Relaxed point defects in ThGeO4 (I41/a)

Each is one defect in a periodic cell, named by the atoms that it adds and removes. Nearby atoms may have rearranged, and its site needn't be the most stable one. Unless it was free, the lattice is the bulk crystal's, which may come from another functional.

One O vacancy (Ge10O39Th10), relaxed in r2SCAN:
59
Lattice="7.7277 2.5759 -5.7734 -2.5759 7.7277 -5.7734 -2.5759 7.7277 5.7734" pbc="T T T"
O 3.398 10.26 -8.09
Th -0.014 9.021 -7.185
Ge 2.592 11.57 -7.204
Th 5.135 8.938 -7.135
O 6.393 5.712 -6.341
O 3.883 7.189 -6.287
O 1.291 10.802 -6.291
O 3.882 12.35 -6.284
O -1.234 9.794 -5.252
O 6.386 3.112 -5.214
O 3.885 4.616 -5.237
O 1.285 8.212 -5.231
O 3.9 9.747 -5.218
O 1.258 13.42 -5.222
Th 0.049 6.386 -4.366
Ge 2.587 3.84 -4.328
Th 5.207 6.368 -4.3
Ge 2.584 8.984 -4.307
Th -0.002 11.557 -4.333
Ge 2.588 14.165 -4.328
Ge -2.449 8.834 -4.16
O 3.367 2.559 -3.395
O 1.809 5.163 -3.44
O 3.344 7.673 -3.395
O -3.308 10.34 -3.425
O 1.828 10.302 -3.409
O -1.785 12.869 -3.409
O 3.349 12.854 -3.42
O 1.897 15.55 -3.443
O 0.77 2.561 -2.362
O -0.747 5.193 -2.356
O 0.674 7.687 -2.403
O 4.384 5.15 -2.331
O 5.932 7.692 -2.344
O -0.743 10.326 -2.344
O 4.416 10.319 -2.34
O 0.791 12.856 -2.343
O -0.744 15.475 -2.343
Th -2.575 11.553 -1.469
Ge 0.008 3.868 -1.446
Th 2.576 6.444 -1.433
Ge -0.003 9.005 -1.434
Ge 5.166 9 -1.435
Th 2.606 11.576 -1.414
Ge 0.001 14.149 -1.442
O -1.353 8.233 -0.585
O 1.324 4.637 -0.547
O 3.853 8.238 -0.532
O 1.317 9.75 -0.536
O -1.304 13.38 -0.52
O -3.826 14.899 -0.505
O 1.3 7.216 0.515
O -1.288 10.789 0.533
O -3.813 12.334 0.536
O -1.301 5.667 0.557
Th 2.597 9.04 1.445
Ge 0.017 6.443 1.457
Th -2.578 9.011 1.454
O -0.756 7.758 2.353
